Relaxed structures from a DFT study of interstitial H in amorphous InGaZnO4

They can include metastable forms and reference structures, such as a clean host or a free molecule. Learned potentials proposed many of the starting structures, and made any amorphous part.

A periodic cell (24 Ga, 24 In, 96 O and 24 Zn atoms), relaxed in r2SCAN:
168
Lattice="12.8387 0 0 0 12.8387 0 0 0 12.8387" pbc="T T T"
O 12.537 9.373 0.087
O 2.394 6.095 0.156
In 12.648 12.607 0.151
O 6.68 3.763 0.436
In 6.582 12.221 0.376
O 9.706 6.311 0.508
O 7.174 10.015 0.493
Zn 3.115 10.567 0.498
Zn 11.371 2.796 0.626
In 8.488 8.087 0.63
In 0.769 7.684 0.69
In 1.628 2.367 0.842
Ga 5.233 2.753 0.901
O 2.712 8.571 0.976
Zn 9.356 11.365 0.992
O 5.435 0.971 1.144
O 4.938 6.161 1.097
O 1.511 11.626 1.294
O 4.814 11.155 1.412
Zn 8.409 3.672 1.511
O 9.773 9.495 1.458
O 11.195 11.924 1.524
O 12.612 1.53 1.576
Ga 3.394 5.215 1.599
Zn 11.699 10.015 1.758
Zn 10.881 5.974 2.033
O 7.964 12.317 1.975
O 1.924 4.019 2.105
O 10.52 4.004 2.098
O 12.738 6.681 2.317
Zn 4.263 12.765 2.31
O 2.65 1.192 2.384
In 6.239 9.859 2.449
O 4.593 3.647 2.469
O 7.484 8.101 2.521
Zn 6.046 6.72 2.69
O 7.612 5.22 2.84
Ga 3.073 8.14 2.816
O 7.568 2.38 2.886
Ga 1.704 12.434 2.929
Zn 11.673 0.405 2.957
O 2.812 6.306 3.062
Ga 8.293 0.75 3.249
O 4.823 8.443 3.18
Zn 9.431 8.674 3.331
O 1.706 9.097 3.506
In 0.791 5.202 3.588
O 10.069 6.833 3.55
O 11.551 9.449 3.595
O 10.131 1.398 3.653
In 3.011 2.799 3.658
Ga 10.625 3.212 3.744
In 6.304 3.821 3.725
Zn 0.035 8.128 3.891
O 3.215 11.922 3.96
O 0.336 12.734 4.055
Ga 8.764 5.788 4.186
O 12.342 3.621 4.302
O 5.346 5.71 4.358
O 6.094 10.564 4.392
O 9.361 4.08 4.813
O 2.328 4.338 4.841
O 8.232 12.664 4.828
O 4.395 1.939 4.933
Zn 2.28 10.269 4.896
Ga 3.548 5.765 4.964
O 0.137 6.621 5.044
O 9.007 9.481 5.031
Zn 5.039 8.982 5.121
Zn 4.201 0.013 5.409
O 3.341 7.484 5.503
In 10.921 10.129 5.456
Ga 7.115 11.429 5.638
Zn 9.778 0.701 5.736
O 6.698 3.796 5.802
O 8.178 6.427 5.83
O 10.99 12.124 5.828
O 0.703 10.395 6.044
In 0.152 12.409 6.183
In 12.548 3.236 6.339
Ga 8.461 3.358 6.272
O 3.709 10.024 6.252
In 6.137 6.046 6.424
Zn 7.974 8.607 6.378
O 5.882 12.713 6.416
O 10.685 2.418 6.531
O 6.077 8.135 6.514
O 0.688 1.493 6.725
In 4.808 3.017 6.657
O 4.189 5.025 6.726
Ga 12.791 6.482 6.812
O 2.808 12.688 6.939
O 8.415 1.594 6.983
O 0.733 4.787 7.192
O 11.441 9.053 7.153
O 7.485 10.474 7.199
Zn 9.329 6.065 7.403
In 3.06 8.189 7.379
Ga 6.857 0.837 7.654
O 11.239 5.92 7.68
O 0.925 7.779 7.73
Ga 3.313 11.117 7.69
Ga 2.068 1.244 7.897
O 3.126 2.697 7.877
O 8.714 4.24 7.889
Ga 0.254 9.769 7.86
O 6.016 2.396 8.204
Zn 6.065 9.675 8.244
O 12.57 11.564 8.231
In 2.455 4.6 8.315
O 8.817 7.723 8.31
In 9.978 2.297 8.508
Zn 10.179 9.039 8.535
O 2.146 9.914 8.532
O 6.205 5.906 8.6
O 2.98 6.504 8.82
O 4.614 8.512 8.901
O 4.601 11.18 8.974
O 11.891 3.188 9.164
Ga 11.731 5.035 9.229
O 7.155 0.042 9.26
In 6.984 3.933 9.333
Ga 4.745 6.717 9.392
O 10.269 0.469 9.505
O 1.373 0.775 9.526
Ga 11.415 11.888 9.578
Ga 1.005 7.578 9.657
O 10.048 10.533 9.748
O 0.513 5.787 9.752
O 12.597 8.994 9.802
Zn 5.366 12.658 10.01
O 8.67 2.686 10.131
O 7.158 9.393 10.083
In 8.049 7.391 10.219
Zn 3.63 9.826 10.19
In 8.121 11.315 10.175
O 2.225 3.668 10.338
O 4.01 1.041 10.644
O 10.505 5.344 10.559
In 0.19 2.172 10.67
O 5.342 3.882 10.664
O 7.732 5.359 10.831
Ga 2.458 0.074 10.902
Ga 3.855 2.9 10.945
O 2.018 8.193 11.101
O 4.532 6.495 11.18
Zn 0.887 10.019 11.244
O 12.208 11.413 11.228
O 9.838 8.137 11.328
Zn 11.191 9.56 11.308
In 9.497 1.214 11.444
Zn 9.165 4.18 11.415
O 2.522 11.142 11.367
O 6.118 11.458 11.364
In 1.202 5.104 11.634
Ga 6.234 9.475 11.783
O 11.531 1.283 11.863
Ga 10.766 6.61 11.873
O 4.429 9.224 11.925
O 1.432 0.956 12.134
O 6.97 7.608 12.087
O 8.682 12.254 12.074
In 6.044 5.452 12.196
O 12.531 6.51 12.226
Ga 3.498 7.6 12.263
O 0.208 3.482 12.396
O 9.465 2.882 12.811
O 3.61 3.092 12.814

A periodic cell (24 Ga, 1 H, 24 In, 96 O and 24 Zn atoms, charge +1), relaxed in r2SCAN:
169
Lattice="12.8387 0 0 0 12.8387 0 0 0 12.8387" pbc="T T T"
O 2.453 6.076 0.155
O 12.675 9.389 0.172
In 12.497 12.68 0.177
Zn 3.411 10.387 0.296
O 9.799 6.495 0.422
O 6.636 3.7 0.461
Zn 11.301 2.856 0.582
O 9.92 9.663 0.613
O 7.107 10.073 0.594
In 6.383 12.266 0.576
In 0.845 7.679 0.704
In 8.504 8.176 0.677
In 1.552 2.386 0.87
Ga 5.16 2.744 0.953
O 2.816 8.55 0.98
O 4.985 6.189 1.074
Zn 9.256 11.391 1.07
O 5.281 0.988 1.367
Zn 8.382 3.615 1.484
O 4.705 11.155 1.53
O 12.487 1.618 1.571
Ga 3.419 5.235 1.62
O 0.93 11.6 1.626
O 11.021 12.024 1.584
Zn 12.098 10.325 1.868
Zn 10.877 5.995 1.964
O 1.902 4.049 2.111
O 10.422 4.038 2.075
O 7.848 12.264 2.098
O 12.739 6.68 2.295
O 2.481 1.195 2.444
Zn 4.057 12.731 2.435
O 4.541 3.704 2.488
In 6.283 9.903 2.528
O 7.669 8.217 2.611
Zn 6.088 6.757 2.685
O 7.59 5.277 2.813
Ga 3.114 8.171 2.844
O 7.513 2.395 2.876
Zn 11.581 0.481 2.955
O 2.836 6.334 3.063
Ga 1.476 12.529 3.097
O 4.897 8.434 3.171
Ga 8.234 0.776 3.286
O 1.687 9.078 3.508
O 11.414 9.465 3.517
In 0.77 5.239 3.604
O 10.114 6.756 3.565
Zn 9.464 8.559 3.578
O 10.047 1.438 3.683
In 2.951 2.83 3.666
Ga 10.594 3.239 3.722
In 6.284 3.867 3.709
Zn 12.794 8.139 3.805
O 3.036 11.974 4.048
O 0.14 0.099 4.239
Ga 8.757 5.758 4.181
O 12.313 3.645 4.267
O 5.365 5.756 4.345
O 6.078 10.568 4.46
O 9.322 4.063 4.81
O 2.301 4.385 4.855
Ga 3.557 5.793 4.943
Zn 2.209 10.264 4.927
O 8.215 12.688 4.859
O 4.311 1.97 4.96
O 0.092 6.681 5.032
Zn 5.043 8.977 5.156
O 9.081 9.478 5.19
Zn 4.111 0.069 5.466
O 3.429 7.539 5.454
In 11.036 10.064 5.569
Zn 9.794 0.684 5.723
Ga 7.073 11.503 5.652
O 6.652 3.801 5.783
O 8.173 6.422 5.813
O 0.591 10.421 6.026
O 10.867 12.033 6.115
O 3.687 10.042 6.243
In 12.568 3.204 6.286
Ga 8.403 3.361 6.26
In 0.035 12.446 6.33
In 6.137 6.09 6.409
O 5.836 12.746 6.424
O 10.714 2.36 6.493
Zn 8.099 8.569 6.535
O 6.145 8.207 6.573
In 4.74 3.098 6.657
O 4.181 5.109 6.697
O 0.688 1.496 6.836
Ga 12.705 6.575 6.804
O 8.386 1.613 6.976
O 2.847 12.704 7.032
O 0.619 4.815 7.175
O 11.545 8.882 7.215
O 7.475 10.558 7.244
Zn 9.309 6.059 7.418
In 3.073 8.152 7.35
Ga 6.794 0.92 7.642
O 1.019 7.718 7.708
Ga 3.357 11.112 7.718
O 11.213 6.018 7.778
O 3.081 2.752 7.895
O 8.712 4.243 7.861
Ga 0.304 9.734 7.912
Ga 2.09 1.246 7.977
O 5.959 2.451 8.197
Zn 5.976 9.558 8.217
O 8.866 7.761 8.278
O 12.659 11.542 8.332
In 2.292 4.593 8.372
In 9.998 2.264 8.454
O 2.183 9.897 8.509
O 6.216 5.886 8.572
O 2.97 6.439 8.865
O 4.559 8.421 8.891
Zn 10.638 8.628 8.924
O 4.637 11.092 9.015
O 11.913 3.132 9.121
In 8.287 11.156 9.094
O 7.162 0.031 9.206
Ga 11.777 4.981 9.199
In 6.984 3.954 9.316
O 10.175 0.367 9.426
Ga 4.741 6.636 9.384
O 1.412 0.749 9.603
Ga 1.136 7.514 9.647
O 10.108 10.458 9.608
Ga 11.402 11.817 9.606
O 0.573 5.721 9.744
O 12.721 8.932 9.752
O 7.165 9.496 9.966
Zn 5.411 12.568 10.049
O 8.671 2.706 10.057
In 8.075 7.458 10.179
Zn 3.541 9.71 10.183
O 2.203 3.595 10.384
O 10.634 5.215 10.617
O 4.031 0.976 10.697
In 0.217 2.169 10.668
O 5.345 3.852 10.672
O 7.744 5.391 10.831
O 10.116 8.059 10.867
Ga 2.462 0.034 10.998
Ga 3.864 2.848 10.959
O 2.148 8.176 11.082
O 4.638 6.491 11.183
In 9.463 1.237 11.33
Zn 0.769 9.967 11.289
O 12.066 11.364 11.318
Zn 9.181 4.191 11.37
O 2.482 11.085 11.453
O 6.146 11.558 11.512
H 7.868 12.038 11.624
In 1.224 5.078 11.666
Ga 6.348 9.617 11.725
O 11.488 1.283 11.764
Ga 10.872 6.633 11.768
Zn 10.933 9.704 11.803
O 4.538 9.214 11.888
O 7.1 7.766 12.03
O 1.399 0.893 12.225
In 6.073 5.384 12.191
O 12.623 6.537 12.2
O 8.528 12.467 12.219
Ga 3.603 7.555 12.284
O 0.172 3.475 12.393
O 9.425 2.874 12.76
O 3.577 3.053 12.823

A periodic cell (24 Ga, 1 H, 24 In, 96 O and 24 Zn atoms, charge +1), relaxed in HSE06:
169
Lattice="12.8387 0 0 0 12.8387 0 0 0 12.8387" pbc="T T T"
O 2.463 6.067 0.129
O 12.688 9.387 0.191
In 12.495 12.688 0.196
Zn 3.419 10.369 0.28
O 9.823 6.543 0.429
O 6.627 3.672 0.451
Zn 11.306 2.861 0.59
O 9.902 9.688 0.635
O 7.082 10.088 0.612
In 6.379 12.247 0.59
In 0.845 7.672 0.707
In 8.511 8.198 0.684
In 1.553 2.383 0.873
Ga 5.162 2.719 0.964
O 2.812 8.528 0.961
O 4.999 6.145 1.058
Zn 9.265 11.433 1.066
O 5.281 0.966 1.367
Zn 8.377 3.6 1.478
O 4.693 11.146 1.526
O 12.498 1.627 1.58
Ga 3.423 5.232 1.606
O 11.035 12.031 1.596
O 0.919 11.627 1.653
Zn 12.116 10.34 1.9
Zn 10.873 5.995 1.972
O 1.919 4.046 2.097
O 10.431 4.036 2.084
O 7.856 12.298 2.084
O 12.756 6.668 2.293
O 2.483 1.21 2.45
Zn 4.048 12.719 2.433
O 4.557 3.688 2.493
In 6.267 9.883 2.525
O 7.67 8.215 2.598
Zn 6.096 6.745 2.667
O 7.607 5.266 2.819
Ga 3.115 8.162 2.827
O 7.511 2.398 2.881
Zn 11.586 0.494 2.965
O 2.848 6.33 3.043
Ga 1.472 12.562 3.113
O 4.892 8.426 3.157
Ga 8.234 0.784 3.291
O 1.702 9.068 3.507
O 11.438 9.455 3.545
In 0.782 5.226 3.592
O 10.113 6.744 3.575
Zn 9.468 8.545 3.589
O 10.046 1.447 3.69
In 2.972 2.836 3.657
Ga 10.595 3.243 3.729
In 6.294 3.876 3.7
Zn 12.815 8.121 3.82
O 3.027 11.992 4.054
Ga 8.764 5.742 4.192
O 0.144 0.128 4.255
O 12.316 3.647 4.268
O 5.378 5.759 4.326
O 6.09 10.547 4.447
O 9.332 4.055 4.827
O 2.314 4.391 4.822
Ga 3.573 5.792 4.925
Zn 2.207 10.271 4.923
O 8.206 12.688 4.856
O 4.279 1.98 4.986
O 0.109 6.647 5.032
Zn 5.037 8.963 5.154
O 9.096 9.454 5.201
Zn 4.093 0.088 5.49
O 3.427 7.529 5.452
In 11.027 10.069 5.574
Ga 7.058 11.504 5.639
Zn 9.789 0.687 5.725
O 6.647 3.791 5.761
O 8.174 6.401 5.819
O 0.604 10.451 6.038
O 10.872 12.034 6.086
O 3.683 10.026 6.245
In 12.585 3.169 6.263
Ga 8.384 3.369 6.263
In 0.019 12.452 6.337
In 6.138 6.078 6.395
O 5.844 12.756 6.409
O 10.744 2.344 6.518
Zn 8.094 8.558 6.538
O 6.148 8.183 6.561
In 4.732 3.11 6.661
O 4.205 5.107 6.654
O 0.707 1.481 6.84
Ga 12.748 6.501 6.799
O 8.394 1.623 6.971
O 2.876 12.704 7.078
O 0.636 4.757 7.177
O 11.539 8.946 7.235
O 7.451 10.547 7.224
In 3.048 8.127 7.338
Zn 9.322 6.058 7.422
Ga 6.8 0.927 7.625
O 1.007 7.689 7.705
Ga 3.349 11.088 7.718
O 11.236 5.993 7.76
O 3.086 2.754 7.911
O 8.712 4.239 7.86
Ga 0.293 9.765 7.915
Ga 2.097 1.245 7.993
O 5.975 2.464 8.169
Zn 5.952 9.526 8.198
O 8.87 7.75 8.301
O 12.646 11.566 8.347
In 2.267 4.561 8.417
In 10 2.287 8.454
O 6.192 5.847 8.545
O 2.167 9.878 8.493
O 2.974 6.396 8.842
O 4.53 8.39 8.859
Zn 10.623 8.676 8.929
O 4.622 11.065 9.018
In 8.227 11.129 9.077
O 7.148 0.018 9.178
O 11.891 3.151 9.178
Ga 11.765 4.992 9.214
In 6.978 3.956 9.308
Ga 4.734 6.612 9.361
O 10.223 0.436 9.455
O 1.405 0.777 9.621
Ga 1.115 7.521 9.635
O 10.065 10.509 9.571
Ga 11.379 11.835 9.612
O 0.566 5.723 9.751
O 12.725 8.945 9.753
O 7.137 9.486 9.944
Zn 5.404 12.543 10.05
O 8.666 2.722 10.054
In 8.095 7.475 10.2
Zn 3.532 9.687 10.169
O 2.206 3.597 10.405
O 10.608 5.275 10.607
O 4.019 0.962 10.695
In 0.193 2.161 10.689
O 5.336 3.83 10.662
O 7.712 5.412 10.832
O 10.127 8.101 10.881
Ga 2.446 0.035 11.006
Ga 3.859 2.829 10.967
O 2.159 8.166 11.048
O 4.669 6.506 11.166
In 9.473 1.271 11.333
Zn 9.171 4.219 11.348
Zn 0.756 9.98 11.288
O 12.042 11.371 11.328
O 2.469 11.087 11.449
O 6.178 11.564 11.518
H 7.871 12.083 11.634
In 1.216 5.077 11.667
Ga 6.351 9.623 11.725
O 11.485 1.291 11.806
Ga 10.881 6.67 11.772
O 4.54 9.21 11.874
Zn 10.941 9.721 11.851
O 7.14 7.825 12.025
O 1.392 0.889 12.238
In 6.035 5.324 12.169
O 12.631 6.545 12.196
Ga 3.594 7.549 12.248
O 8.54 12.506 12.213
O 0.185 3.476 12.394
O 9.434 2.911 12.743
O 3.586 3.028 12.828

A periodic cell (24 Ga, 1 H, 24 In, 96 O and 24 Zn atoms, charge +1), relaxed in r2SCAN:
169
Lattice="12.8387 0 0 0 12.8387 0 0 0 12.8387" pbc="T T T"
Zn 3.974 10.685 0.016
In 12.501 12.704 0.143
O 2.422 6.029 0.2
O 12.8 9.413 0.303
In 6.623 12.323 0.417
O 6.617 3.76 0.467
O 9.846 6.502 0.467
O 7.173 9.964 0.517
Zn 11.283 2.837 0.567
In 8.476 8.134 0.59
Zn 9.35 11.293 0.684
In 0.916 7.634 0.757
In 1.55 2.405 0.873
Ga 5.162 2.751 0.91
O 4.931 6.275 1.033
O 2.858 8.481 1.019
O 5.365 0.986 1.207
Zn 8.38 3.599 1.454
O 11.029 11.907 1.491
O 12.48 1.598 1.554
O 4.909 11.198 1.599
O 0.953 11.678 1.609
Ga 3.4 5.205 1.663
Zn 10.908 5.97 2.006
Zn 12.292 10.385 1.972
O 10.445 4.02 2.064
O 7.959 12.114 2.056
O 1.883 4.033 2.18
O 12.77 6.644 2.335
O 2.569 1.222 2.404
Zn 4.174 12.777 2.369
O 4.547 3.715 2.468
In 6.42 9.992 2.546
O 7.74 8.228 2.565
Zn 6.116 6.797 2.704
O 7.527 2.332 2.804
O 7.613 5.259 2.771
Ga 3.183 8.19 2.846
Zn 11.575 0.396 2.895
O 2.88 6.336 3.104
Ga 1.559 12.58 3.066
Ga 8.261 0.698 3.201
O 4.972 8.475 3.177
O 1.725 9.073 3.504
O 11.444 9.427 3.462
O 10.07 1.385 3.631
O 10.15 6.693 3.627
Zn 9.45 8.468 3.612
In 2.955 2.849 3.691
Ga 10.608 3.188 3.693
In 6.322 3.834 3.679
In 0.783 5.251 3.704
Zn 0.009 8.132 3.815
O 3.091 11.988 4.012
O 0.176 0.099 4.171
Ga 8.766 5.68 4.17
O 12.303 3.651 4.295
O 5.426 5.765 4.307
O 6.146 10.564 4.511
O 9.323 3.989 4.791
O 8.162 12.734 4.844
O 2.334 4.412 4.926
Ga 3.626 5.811 4.947
Zn 2.269 10.29 4.88
O 4.303 1.959 4.952
O 0.131 6.736 5.12
Zn 5.051 9.014 5.172
O 9.095 9.489 5.161
Zn 4.116 0.064 5.461
O 3.471 7.545 5.504
In 11.047 10.084 5.466
Zn 9.75 0.665 5.697
O 6.685 3.678 5.727
Ga 7.079 11.541 5.719
O 8.159 6.387 5.767
O 0.59 10.428 5.924
O 10.897 12.046 5.983
In 12.491 3.228 6.322
Ga 8.42 3.274 6.267
O 3.668 10.05 6.253
In 0.053 12.47 6.252
In 6.168 6.17 6.412
O 10.644 2.339 6.495
O 5.801 12.743 6.476
In 4.761 3.099 6.637
O 6.172 8.278 6.602
Zn 8.092 8.718 6.567
O 4.347 5.123 6.651
O 0.649 1.518 6.802
Ga 12.496 6.859 6.851
O 2.797 12.716 7.004
O 8.368 1.535 7.057
O 11.589 8.772 7.051
O 0.391 4.86 7.314
O 7.535 10.653 7.338
Zn 9.247 6.041 7.379
In 3.021 8.133 7.4
Ga 6.753 0.885 7.724
Ga 0.335 9.755 7.74
Ga 3.328 11.133 7.716
O 3.025 2.814 7.814
O 8.665 4.23 7.843
Ga 2.067 1.286 7.938
O 11.109 6.164 7.895
O 0.934 7.8 7.881
O 5.929 2.447 8.206
O 8.802 7.785 8.191
Zn 5.958 9.646 8.244
O 12.588 11.471 8.224
In 2.162 4.599 8.389
In 10.008 2.136 8.479
O 2.117 9.944 8.486
O 6.299 6.038 8.68
O 3.038 6.37 8.699
Zn 10.544 8.578 8.795
O 4.551 8.421 8.912
O 4.61 11.072 8.997
O 11.899 3.087 9.081
Ga 11.838 4.959 9.107
O 7.073 0.032 9.319
In 7.008 3.893 9.308
In 8.316 11.24 9.314
O 10.154 0.236 9.441
Ga 4.683 6.628 9.415
O 1.373 0.764 9.554
O 10.126 10.377 9.598
Ga 11.44 11.723 9.602
O 0.589 5.758 9.769
Ga 0.809 7.631 9.83
O 12.219 8.774 9.944
O 8.692 2.621 10.046
In 7.768 7.293 9.954
O 7.148 9.505 9.998
Zn 5.344 12.508 10.124
Zn 3.495 9.592 10.181
O 2.165 3.598 10.377
O 4.012 1.048 10.62
O 5.356 3.852 10.64
O 10.771 5.096 10.646
In 0.184 2.177 10.667
O 7.794 5.271 10.794
O 9.78 7.739 10.763
Ga 2.459 0.115 10.947
Ga 3.852 2.894 10.938
O 2.002 8.368 11.018
O 4.506 6.378 11.199
O 12.344 11.39 11.244
Zn 9.254 4.103 11.302
H 9.615 8.569 11.277
In 9.388 1.138 11.382
O 2.676 11.199 11.443
Zn 11.418 9.621 11.644
O 11.449 1.269 11.737
In 1.208 5.09 11.671
Ga 6.346 9.549 11.71
Zn 1.107 10.082 11.671
O 5.625 11.419 11.688
Ga 10.852 6.527 11.776
O 4.555 9.047 11.889
O 7.029 7.601 11.965
In 6.106 5.386 12.129
O 8.429 12.353 12.087
O 1.393 0.944 12.191
O 12.627 6.65 12.15
O 0.155 3.491 12.409
Ga 3.842 7.435 12.592
O 9.844 9.557 12.732
O 9.408 2.842 12.758
O 3.564 3.095 12.81

A periodic cell (24 Ga, 1 H, 24 In, 96 O and 24 Zn atoms, charge +1), relaxed in HSE06:
169
Lattice="12.8387 0 0 0 12.8387 0 0 0 12.8387" pbc="T T T"
O 2.425 6.012 0.185
In 12.502 12.708 0.157
O 12.819 9.396 0.323
In 6.624 12.327 0.432
O 6.601 3.764 0.465
O 9.869 6.538 0.456
O 7.162 9.963 0.516
Zn 11.288 2.842 0.573
In 8.476 8.142 0.573
Zn 9.346 11.32 0.694
In 0.919 7.609 0.76
In 1.548 2.407 0.876
Ga 5.161 2.745 0.914
O 4.932 6.263 1.019
O 2.851 8.443 1.017
O 5.368 0.985 1.212
Zn 8.381 3.585 1.431
O 11.039 11.906 1.496
O 12.489 1.603 1.557
O 4.909 11.2 1.598
O 0.947 11.697 1.623
Ga 3.397 5.206 1.658
Zn 10.901 5.971 2.003
Zn 12.298 10.388 1.978
O 10.453 4.015 2.077
O 7.948 12.113 2.071
O 1.889 4.032 2.18
O 12.787 6.631 2.349
O 2.564 1.238 2.41
Zn 4.17 12.776 2.37
O 4.553 3.713 2.47
O 7.744 8.23 2.539
In 6.41 9.984 2.533
Zn 6.125 6.794 2.698
O 7.531 2.33 2.789
O 7.628 5.249 2.778
Ga 3.191 8.18 2.839
Zn 11.576 0.405 2.893
O 2.893 6.331 3.101
Ga 1.552 12.607 3.071
Ga 8.259 0.7 3.203
O 4.974 8.475 3.167
O 1.75 9.063 3.516
O 11.467 9.42 3.477
O 10.071 1.389 3.634
O 10.144 6.674 3.633
Zn 9.436 8.443 3.612
In 2.964 2.864 3.683
Ga 10.61 3.19 3.704
In 6.333 3.839 3.658
In 0.786 5.248 3.719
Zn 0.037 8.122 3.815
O 3.082 12.009 4.011
O 0.171 0.106 4.178
Ga 8.772 5.654 4.182
O 12.305 3.659 4.309
O 5.442 5.767 4.296
O 6.167 10.545 4.496
O 9.333 3.973 4.816
O 8.162 12.737 4.842
O 2.342 4.422 4.913
Ga 3.646 5.809 4.939
Zn 2.275 10.308 4.875
O 4.261 1.968 4.97
O 0.135 6.732 5.144
Zn 5.052 9.012 5.171
O 9.117 9.453 5.168
In 11.04 10.093 5.444
Zn 4.098 0.084 5.48
O 3.486 7.533 5.517
Zn 9.753 0.667 5.693
O 6.671 3.615 5.682
Ga 7.066 11.548 5.7
O 8.148 6.355 5.771
O 0.595 10.458 5.923
O 10.893 12.035 5.973
In 12.51 3.193 6.311
Ga 8.386 3.272 6.27
O 3.667 10.043 6.251
In 0.029 12.479 6.252
In 6.167 6.186 6.409
O 10.685 2.301 6.52
O 5.812 12.755 6.462
In 4.762 3.097 6.635
O 4.39 5.112 6.62
O 6.177 8.274 6.601
Zn 8.094 8.72 6.578
O 0.678 1.496 6.794
Ga 12.43 6.977 6.835
O 11.59 8.803 7.045
O 2.836 12.718 7.045
O 8.381 1.539 7.054
O 7.521 10.647 7.312
O 0.371 4.751 7.401
Zn 9.247 6.032 7.385
In 3 8.115 7.395
Ga 6.764 0.891 7.712
Ga 0.35 9.792 7.72
Ga 3.338 11.118 7.716
O 3.04 2.812 7.827
O 8.634 4.23 7.834
Ga 2.08 1.285 7.949
O 11.123 6.157 7.851
O 0.916 7.82 7.887
O 5.951 2.457 8.185
O 8.805 7.775 8.203
Zn 5.936 9.623 8.239
O 12.573 11.477 8.232
In 2.155 4.571 8.425
In 10.016 2.129 8.48
O 2.112 9.945 8.47
O 3.053 6.333 8.648
O 6.296 6.05 8.682
Zn 10.527 8.595 8.819
O 4.516 8.405 8.895
O 4.609 11.052 9.002
Ga 11.883 4.951 9.058
O 11.86 3.075 9.152
O 7.07 0.012 9.292
In 7.005 3.893 9.308
In 8.284 11.213 9.262
Ga 4.672 6.62 9.403
O 10.178 0.262 9.467
O 1.373 0.788 9.567
O 10.097 10.405 9.56
Ga 11.427 11.724 9.616
O 0.6 5.777 9.783
Ga 0.78 7.645 9.832
O 8.692 2.622 10.031
In 7.761 7.288 9.958
O 12.167 8.74 9.989
O 7.131 9.501 9.986
Zn 5.344 12.497 10.123
Zn 3.487 9.579 10.179
O 2.173 3.605 10.394
O 4.01 1.046 10.622
O 5.353 3.844 10.632
O 10.772 5.155 10.585
In 0.161 2.164 10.686
O 7.781 5.272 10.788
O 9.746 7.764 10.784
Ga 3.851 2.889 10.946
Ga 2.453 0.129 10.955
O 1.982 8.39 10.994
Zn 9.287 4.123 11.243
O 4.519 6.386 11.189
H 9.597 8.595 11.29
O 12.331 11.383 11.257
In 9.395 1.163 11.382
O 2.674 11.217 11.448
In 1.196 5.086 11.67
Ga 6.346 9.545 11.708
Zn 11.425 9.62 11.693
Zn 1.113 10.089 11.686
O 5.645 11.423 11.694
O 11.447 1.258 11.768
Ga 10.856 6.548 11.752
O 4.554 9.044 11.892
O 7.033 7.611 11.958
In 6.096 5.365 12.109
O 8.425 12.43 12.147
O 1.387 0.946 12.201
O 12.623 6.63 12.175
O 0.165 3.485 12.407
Ga 3.858 7.423 12.598
O 9.427 2.886 12.726
O 9.828 9.577 12.738
O 3.568 3.077 12.814
Zn 4.001 10.704 12.83
